Relaxed crystal structures

EuGe (Cmcm), relaxed in r2SCAN+rVV10:
{"group": "Cmcm", "cell": {"a": 4.585, "b": 11.092, "c": 4.037}, "sites": [["Eu", "4c", 0, 0.1401, 0.25], ["Ge", "4c", 0, 0.4272, 0.25]]}

BaGaGe (P-6m2), relaxed in r2SCAN+rVV10:
{"group": "P-6m2", "cell": {"a": 4.303, "c": 5.098}, "sites": [["Ba", "1a", 0, 0, 0], ["Ga", "1d", "1/3", "2/3", 0.5], ["Ge", "1f", "2/3", "1/3", 0.5]]}

TiCuGe (Pnma), relaxed in r2SCAN+rVV10:
{"group": "Pnma", "cell": {"a": 6.24, "b": 3.79, "c": 7.222}, "sites": [["Ti", "4c", 0.021, 0.25, 0.6851], ["Cu", "4c", 0.153, 0.25, 0.0672], ["Ge", "4c", 0.7633, 0.25, 0.1166]]}

TiCuGe (I4/mmm), relaxed in r2SCAN+rVV10:
{"group": "I4/mmm", "cell": {"a": 3.623, "c": 13.091}, "sites": [["Cu", "4c", 0, 0.5, 0], ["Ge", "4e", 0, 0, 0.133], ["Ti", "4e", 0, 0, 0.3305]]}

Ba2ZnGe3 (P6/mmm), relaxed in r2SCAN+rVV10:
{"group": "P6/mmm", "cell": {"a": 8.6, "c": 5.048}, "sites": [["Ba", "1a", 0, 0, 0], ["Ba", "3f", 0.5, 0, 0], ["Zn", "2d", "1/3", "2/3", 0.5], ["Ge", "6m", 0.1688, 0.3376, 0.5]]}

Ba2BeGe3 (P6/mmm), relaxed in r2SCAN+rVV10:
{"group": "P6/mmm", "cell": {"a": 8.315, "c": 5.094}, "sites": [["Ba", "1a", 0, 0, 0], ["Ba", "3f", 0.5, 0, 0], ["Be", "2d", "1/3", "2/3", 0.5], ["Ge", "6m", 0.1753, 0.3506, 0.5]]}

Ba3CuGe5 (P-62m), relaxed in r2SCAN+rVV10:
{"group": "P-62m", "cell": {"a": 7.419, "c": 5.005}, "sites": [["Ba", "3f", 0.6553, 0, 0], ["Cu", "1b", 0, 0, 0.5], ["Ge", "2d", "1/3", "2/3", 0.5], ["Ge", "3g", 0.3188, 0, 0.5]]}

MnCu3Ge2 (P4mm), relaxed in r2SCAN+rVV10:
{"group": "P4mm", "cell": {"a": 3.681, "c": 6.121}, "sites": [["Cu", "2c", 0.5, 0, 0], ["Ge", "1a", 0, 0, 0.2875], ["Mn", "1b", 0.5, 0.5, 0.325], ["Ge", "1b", 0.5, 0.5, 0.7276], ["Cu", "1a", 0, 0, 0.6896]]}

MnCu3Ge2 (P-3m1), relaxed in r2SCAN+rVV10:
{"group": "P-3m1", "cell": {"a": 4.087, "c": 5.541}, "sites": [["Mn", "1a", 0, 0, 0], ["Cu", "1b", 0, 0, 0.5], ["Ge", "2d", "1/3", "2/3", 0.2267], ["Cu", "2d", "1/3", "2/3", 0.698]]}

Ba3CuGe5 (P-62m), relaxed in r2SCAN+rVV10:
{"group": "P-62m", "cell": {"a": 7.39, "c": 10.092}, "sites": [["Ba", "3f", 0.3378, 0, 0], ["Ba", "3g", 0.3455, 0, 0.5], ["Cu", "2e", 0, 0, 0.2426], ["Ge", "4h", "1/3", "2/3", 0.2261], ["Ge", "6i", 0.6787, 0, 0.2676]]}

Ba3CuGe5 (P31m), relaxed in r2SCAN+rVV10:
{"group": "P31m", "cell": {"a": 7.397, "c": 5.042}, "sites": [["Ba", "3c", 0.657, 0, 0], ["Cu", "1a", 0, 0, 0.4898], ["Ge", "2b", "1/3", "2/3", 0.4629], ["Ge", "3c", 0.3204, 0, 0.5303]]}

TiBe2ZnGe2 (P4mm), relaxed in r2SCAN+rVV10:
{"group": "P4mm", "cell": {"a": 3.731, "c": 5.883}, "sites": [["Be", "2c", 0.5, 0, 0], ["Ge", "1a", 0, 0, 0.2681], ["Ti", "1b", 0.5, 0.5, 0.3059], ["Ge", "1b", 0.5, 0.5, 0.7601], ["Zn", "1a", 0, 0, 0.6814]]}

CaMnCu3Ge3 (P4/nmm), relaxed in r2SCAN+rVV10:
{"group": "P4/nmm", "origin": 2, "cell": {"a": 3.986, "c": 16.243}, "sites": [["Cu", "2a", 0.75, 0.25, 0], ["Cu", "4f", 0.75, 0.25, 0.3197], ["Ge", "2c", 0.25, 0.25, 0.0835], ["Ge", "2c", 0.25, 0.25, 0.2359], ["Ge", "2c", 0.25, 0.25, 0.5871], ["Ca", "2c", 0.25, 0.25, 0.8393], ["Mn", "2c", 0.25, 0.25, 0.4329]]}

BaMnCu3Ge3 (P4/nmm), relaxed in r2SCAN+rVV10:
{"group": "P4/nmm", "origin": 2, "cell": {"a": 4.198, "c": 16.555}, "sites": [["Cu", "2a", 0.75, 0.25, 0], ["Cu", "4f", 0.75, 0.25, 0.3324], ["Ge", "2c", 0.25, 0.25, 0.0731], ["Ge", "2c", 0.25, 0.25, 0.257], ["Ge", "2c", 0.25, 0.25, 0.5852], ["Ba", "2c", 0.25, 0.25, 0.8319], ["Mn", "2c", 0.25, 0.25, 0.4329]]}
